Relaxed structures from a DFT study of these cases:
- bulk polar (Pca21) Hf0.5Zr0.5O2; ordered alloy, stress-free
- bulk bcc W; stress-free
- a shorted capacitor of polar (Pca21) Hf0.5Zr0.5O2 (001) between W(110) electrodes; 8 cation planes thick, ordered alloy, bcc W strained to fit the film, abrupt single-domain model

They can include metastable forms, forms that only their symmetry keeps from distorting, and reference structures, such as a clean host or a free molecule. Many lattices were held, and may come from another functional. Learned potentials proposed many of the starting structures, and made any amorphous part.

A periodic stack of film and electrode (3 H, 24 Hf, 99 O, 55 W and 24 Zr atoms), relaxed in r2SCAN+rVV10 with its third lattice vector free:
205
Lattice="5.2453 0 0 0.0046 15.1053 0 2.1273 5.0592 32.0059" pbc="T T T"
Hf 5.106 10.032 0.051
O 0.765 6.619 0.58
O 3.391 11.006 0.629
O 3.381 0.946 0.651
O 0.763 1.557 0.75
O 3.449 5.987 0.761
O 0.824 11.618 0.803
O 1.41 8.986 1.091
O 4.016 13.613 1.133
O 4.006 3.536 1.164
O 1.361 4.044 1.164
O 4.043 8.625 1.181
O 1.378 14.099 1.152
Hf 0.164 7.612 2.431
Zr 2.758 10.028 2.449
Zr 2.778 15.067 2.445
Hf 5.409 2.62 2.466
Zr 2.789 4.933 2.493
Hf 5.412 12.717 2.471
O 1.923 6.666 3.126
O 4.547 0.936 3.184
O 1.925 1.651 3.181
O 4.559 5.96 3.203
O 4.532 11.012 3.157
O 1.91 11.709 3.204
O 3.863 3.588 3.727
O 1.213 3.991 3.725
O 3.83 8.645 3.69
O 1.181 9.012 3.662
O 3.845 13.682 3.701
O 1.21 14.075 3.712
Zr 2.45 2.61 5.016
Hf 5.078 4.955 5.007
Zr 2.456 7.649 4.975
Hf 5.069 9.999 4.965
Zr 2.453 12.695 5.004
Hf 5.071 15.033 4.992
O 3.311 0.897 5.685
O 0.677 1.625 5.703
O 3.308 5.933 5.663
O 0.689 6.66 5.688
O 3.321 10.975 5.667
O 0.681 11.694 5.696
O 4.03 8.626 6.23
O 1.386 9.031 6.217
O 4.022 3.589 6.256
O 1.378 3.991 6.256
O 4.027 13.66 6.253
O 1.379 14.066 6.252
Hf 5.405 2.626 7.527
Zr 2.784 4.977 7.525
Hf 5.414 7.672 7.503
Zr 2.789 10.013 7.511
Hf 5.414 12.699 7.521
Zr 2.789 15.036 7.534
O 1.928 1.657 8.192
O 4.561 5.967 8.205
O 1.928 6.7 8.186
O 4.558 10.997 8.214
O 1.933 11.732 8.189
O 4.555 16.031 8.232
O 3.855 3.602 8.772
O 1.213 4 8.78
O 3.862 8.635 8.768
O 1.215 9.043 8.766
O 3.861 13.663 8.791
O 1.217 14.071 8.789
Hf 5.073 4.964 10.036
Zr 2.452 7.667 10.042
Hf 5.072 9.999 10.043
Zr 2.452 2.613 10.05
Zr 2.445 12.691 10.064
Hf 5.067 15.02 10.058
O 3.306 5.939 10.703
O 5.93 6.668 10.739
O 3.3 10.959 10.703
O 5.917 11.709 10.737
O 3.309 15.998 10.737
O 5.92 16.733 10.73
O 4.021 3.593 11.28
O 1.374 3.99 11.302
O 4.019 8.625 11.31
O 1.378 9.036 11.301
O 4.015 13.652 11.333
O 1.368 14.069 11.325
Hf 5.394 2.617 12.554
Zr 2.78 4.978 12.557
Hf 5.416 7.669 12.56
Zr 2.792 10.026 12.578
Hf 5.417 12.698 12.594
Zr 2.788 15.026 12.602
O 4.57 5.955 13.242
O 4.58 10.967 13.228
O 1.956 11.761 13.216
O 1.917 16.752 13.222
O 1.929 6.699 13.253
O 4.547 16.031 13.302
O 3.84 3.595 13.773
O 1.208 3.979 13.834
O 1.221 9.046 13.833
O 3.874 8.622 13.858
O 3.871 13.648 13.88
O 1.219 14.083 13.87
Zr 2.435 2.581 15.089
Hf 5.052 4.917 15.058
Zr 2.431 7.703 15.097
Hf 5.049 9.983 15.111
Zr 2.431 12.715 15.135
Hf 5.045 15.018 15.145
O 3.348 5.968 15.713
O 3.283 10.959 15.685
O 5.892 11.728 15.69
O 5.967 6.624 15.831
O 3.264 15.955 15.786
O 5.923 16.701 15.84
O 3.945 3.54 16.229
O 1.316 3.955 16.394
O 3.967 8.65 16.449
O 1.313 9.039 16.357
O 1.303 14.079 16.423
O 3.983 13.646 16.464
Zr 2.723 5.088 17.516
Hf 5.407 7.616 17.62
Zr 2.762 10.066 17.62
Hf 5.424 12.595 17.591
Hf 5.361 17.754 17.627
Zr 2.746 14.989 17.706
O 2.112 11.929 18.024
O 4.752 10.767 18.113
O 6.231 5.888 18.312
O 3.568 6.836 18.296
O 4.171 16.297 18.308
O 4.144 4.082 18.502
O 1.539 16.473 18.573
H 3.855 13.469 18.715
O 1.524 8.737 18.817
H 1.407 3.749 18.905
O 6.318 13.882 19.065
H 4.277 9.144 19.609
W 2.12 12.252 20.191
W 6.18 5.519 20.315
W 4.953 10.963 20.317
W 4.533 13.686 20.348
W 3.793 4.065 20.445
W 3.333 6.759 20.352
W 4.147 16.428 20.418
W 1.382 17.81 20.374
W 2.63 9.58 20.502
W 1.729 15.229 20.45
W 5.626 8.152 20.557
W 3.64 11.662 22.532
W 6.052 13.012 22.53
W 2.27 4.772 22.584
W 4.653 6.117 22.59
W 1.783 7.486 22.616
W 4.13 8.887 22.608
W 6.495 10.3 22.568
W 3.168 14.374 22.567
W 5.58 15.761 22.568
W 2.758 17.15 22.616
W 5.159 18.509 22.598
W 3.695 4.082 24.808
W 6.071 5.449 24.801
W 3.21 6.82 24.793
W 5.586 8.205 24.782
W 2.709 9.601 24.768
W 5.078 10.97 24.773
W 2.228 12.329 24.771
W 4.631 13.699 24.769
W 1.781 15.074 24.785
W 4.165 16.446 24.813
W 6.554 17.813 24.811
W 2.237 4.764 27.042
W 4.619 6.132 26.98
W 7.028 7.521 26.964
W 4.152 8.891 26.969
W 6.522 10.279 26.991
W 3.67 11.656 26.993
W 6.055 12.986 27.014
W 3.195 14.356 26.985
W 5.585 15.739 27.001
W 2.739 17.15 27.031
W 5.12 18.508 27.037
W 2.775 9.624 29.049
W 6.017 5.552 29.131
W 5.546 8.116 29.054
W 7.08 15.087 29.126
W 4.254 16.392 29.075
W 3.103 6.828 29.24
W 5.115 10.877 29.245
W 4.589 13.566 29.212
W 3.67 19.29 29.227
W 2.153 12.181 29.258
W 6.552 17.712 29.295
O 3.495 15.011 30.484
O 6.32 13.768 30.586
O 5.488 19.262 30.598
O 2.805 8.411 30.748
O 5.405 9.301 30.767
O 2.705 18.444 30.847
Zr 4.53 7.675 31.936
Hf 7.163 9.979 31.913
Zr 4.557 17.731 31.921
Zr 4.667 12.605 31.989
Hf 7.195 20.114 31.965

A periodic stack of film and electrode (3 H, 24 Hf, 99 O, 55 W and 24 Zr atoms), relaxed in r2SCAN+rVV10 with its third lattice vector free:
205
Lattice="5.2453 0 0 0.0046 15.1053 0 -2.4302 5.333 32.0614" pbc="T T T"
Hf 5.063 14.948 0.03
Zr 2.401 12.74 0.051
O 0.749 6.645 0.533
O 3.373 5.994 0.604
O 3.363 10.969 0.582
O 0.742 1.57 0.678
O 3.349 0.922 0.784
O 0.74 11.62 0.752
O 1.396 3.971 1.093
O 4.046 3.583 1.17
O 4.036 8.617 1.154
O 1.405 8.983 1.163
O 3.999 13.606 1.252
O 1.366 14.07 1.297
Zr 2.791 4.965 2.436
Hf 0.186 7.633 2.424
Zr 2.796 10.018 2.447
Hf 0.175 2.58 2.453
Hf 0.177 12.668 2.538
Zr 2.8 15.028 2.576
O 4.568 5.937 3.116
O 1.926 6.667 3.112
O 4.578 0.907 3.224
O 1.925 1.641 3.18
O 4.555 10.967 3.182
O 1.95 11.712 3.181
O 3.853 3.585 3.698
O 1.214 3.986 3.677
O 3.863 8.605 3.689
O 1.215 9.012 3.696
O 3.884 13.637 3.781
O 1.232 14.044 3.794
Zr 2.463 2.61 5.007
Hf -0.165 4.941 4.97
Zr 2.457 7.638 4.984
Hf -0.165 9.958 4.996
Zr 2.463 12.661 5.06
Hf -0.155 15.01 5.054
O 3.317 5.911 5.629
O 0.692 1.62 5.706
O 0.687 6.648 5.666
O 3.322 10.929 5.678
O 0.679 11.674 5.697
O 3.309 15.978 5.674
O 4.036 3.575 6.241
O 1.385 3.99 6.234
O 4.029 8.588 6.249
O 1.387 9.009 6.248
O 4.029 13.634 6.296
O 1.385 14.041 6.298
Hf 0.178 2.62 7.525
Zr 2.801 4.962 7.519
Hf 0.185 7.646 7.523
Zr 2.805 9.975 7.542
Hf 0.178 12.671 7.554
Zr 2.8 15.023 7.561
O 1.947 1.655 8.184
O 4.579 5.935 8.192
O 1.951 6.686 8.175
O 4.576 10.956 8.222
O 1.957 11.712 8.182
O 4.584 16.006 8.208
O 3.877 3.581 8.774
O 1.234 3.996 8.773
O 3.885 8.597 8.793
O 1.237 9.018 8.797
O 3.882 13.64 8.805
O 1.238 14.049 8.806
Hf -0.16 4.95 10.046
Zr 2.465 2.607 10.052
Zr 2.461 7.641 10.076
Hf -0.164 9.962 10.071
Zr 2.466 12.659 10.075
Hf -0.158 15.007 10.06
O 3.307 5.899 10.686
O 0.681 6.668 10.724
O 3.308 10.919 10.708
O 0.674 11.696 10.709
O 3.311 15.97 10.694
O 0.685 16.735 10.709
O 4.027 3.57 11.307
O 1.387 3.989 11.3
O 4.026 8.587 11.338
O 1.381 9.022 11.349
O 4.031 13.632 11.321
O 1.383 14.05 11.32
Hf 0.184 2.613 12.551
Zr 2.807 4.962 12.58
Hf 0.2 7.65 12.602
Zr 2.823 9.987 12.616
Hf 0.187 12.666 12.576
Zr 2.812 15.011 12.578
O -0.624 5.89 13.192
O 1.991 6.719 13.195
O -0.617 10.914 13.207
O 1.99 11.756 13.164
O -0.647 15.987 13.211
O 1.961 16.761 13.182
O 3.899 3.548 13.847
O 1.253 3.983 13.824
O 3.894 13.62 13.839
O 1.244 14.064 13.847
O 3.923 8.575 13.881
O 1.276 9.038 13.918
Zr 2.455 2.547 15.07
Hf -0.167 4.908 15.059
Zr 2.468 7.654 15.139
Hf -0.168 9.976 15.128
Zr 2.43 12.707 15.094
Hf -0.185 15.011 15.082
O 3.321 5.881 15.618
O 3.27 10.925 15.58
O 0.666 11.728 15.626
O 3.257 15.904 15.639
O 0.669 6.681 15.651
O 0.649 16.725 15.735
O 3.963 3.595 16.428
O 1.362 3.889 16.351
O 3.959 8.674 16.429
O 4 13.598 16.39
O 1.291 14.115 16.415
O 1.321 8.962 16.567
Hf 0.044 7.518 17.547
Zr 2.72 4.939 17.587
Zr 2.776 10.147 17.564
Hf 0.197 12.696 17.58
Hf 0.149 17.742 17.573
Zr 2.852 14.838 17.664
O -0.479 10.817 17.935
O 2.151 12.078 17.892
O 0.791 5.687 18.016
O 3.374 6.813 18.047
O -1.099 16.29 18.093
O 1.51 16.37 18.478
W 0.749 5.358 20.013
W -0.321 10.811 19.995
W 2.159 12.292 19.994
W 3.234 6.811 20.065
W -1.147 16.393 20.141
W 1.359 17.767 20.141
W 3.683 4.014 20.193
W -0.758 13.638 20.173
W 1.566 14.997 20.168
W 0.288 8.161 20.333
W 2.609 9.494 20.313
W 2.184 4.718 22.328
W -1.655 11.583 22.324
W 0.725 12.917 22.3
W 3.098 14.313 22.323
W 0.26 15.705 22.339
W -0.186 18.452 22.342
W -0.68 6.068 22.366
W 1.693 7.403 22.38
W -1.174 8.833 22.382
W 1.212 10.244 22.362
W 2.649 17.063 22.352
W 2.16 12.285 24.534
W -0.708 13.639 24.526
W 1.678 15.001 24.523
W -1.631 19.117 24.547
W 0.752 5.371 24.57
W 3.143 6.759 24.555
W 0.267 8.149 24.564
W 2.629 9.518 24.56
W -0.236 10.901 24.551
W -1.172 16.38 24.556
W 1.236 17.747 24.552
W -0.668 6.065 26.744
W 0.73 12.948 26.731
W 0.274 15.696 26.742
W 2.179 4.694 26.779
W 1.692 7.452 26.786
W -1.177 8.849 26.78
W 1.194 10.237 26.766
W -1.679 11.563 26.766
W 3.114 14.317 26.755
W 2.659 17.052 26.773
W -0.185 18.419 26.776
W 0.306 8.168 28.835
W 1.676 15.017 28.84
W -1.597 19.045 28.829
W -2.035 6.716 28.881
W -0.788 13.59 28.858
W 2.605 9.505 28.952
W -0.322 10.966 28.979
W 1.993 12.308 29.03
W -1.03 16.228 29.039
W 1.182 17.788 29.046
W 0.859 5.37 29.083
H -1.534 12.199 29.96
O -0.431 6.822 30.238
O 2.42 16.417 30.199
H 1.195 11.286 30.295
H 0.017 16.943 30.356
O 2.099 6.294 30.465
O -1.237 9.744 30.516
O 1.391 8.942 30.639
O 1.649 13.846 30.646
O -0.986 14.594 30.69
O 1.118 19.106 30.722
O -1.484 19.099 30.858
Zr 0.101 13.066 31.94
Zr 0.086 7.869 32.024
Hf 2.633 10.276 32.002
Hf 2.695 15.303 31.999
